Relaxed structures from a DFT study of gaseous AlCl2(OSiH3); name: dichloro(siloxo)aluminium

They can include metastable forms and fragments. An ion may have rearranged or come apart. Learned potentials proposed many of the starting structures.

The neutral form of AlCl2(OSiH3) (1 Al, 2 Cl, 3 H, 1 O and 1 Si atoms, singlet), relaxed in ωB97X-D3(BJ):
8
pbc="F F F"
Al -1.687 -0.324 -0.353
Cl -2.777 -2.084 -0.368
Cl -2.634 1.464 -0.804
Si 1.445 0.2 0.309
O -0.068 -0.348 0.024
H 1.702 0.196 1.77
H 2.423 -0.686 -0.367
H 1.597 1.582 -0.21

The cation of AlCl2(OSiH3) (1 Al, 2 Cl, 3 H, 1 O and 1 Si atoms, charge +1, doublet), relaxed in ωB97X-D3(BJ):
8
pbc="F F F"
Al -1.782 -0.239 -0.368
Cl -2.397 -1.679 0.932
Cl -2.663 0.863 -1.831
Si 1.494 0.356 0.143
O -0.066 0.152 -0.186
H 1.15 -0.793 1.245
H 2.43 -0.238 -0.821
H 1.833 1.578 0.885

The anion of AlCl2(OSiH3) (1 Al, 2 Cl, 3 H, 1 O and 1 Si atoms, charge -1, doublet), relaxed in ωB97X-D3(BJ):
8
pbc="F F F"
Al -1.883 -0.223 -0.181
Cl -2.798 -0.364 1.812
Cl -1.192 -2.239 -0.754
Si 1.152 0.55 -0.176
O -0.436 0.75 -0.045
H 1.713 -0.449 0.78
H 1.588 0.134 -1.543
H 1.856 1.841 0.106
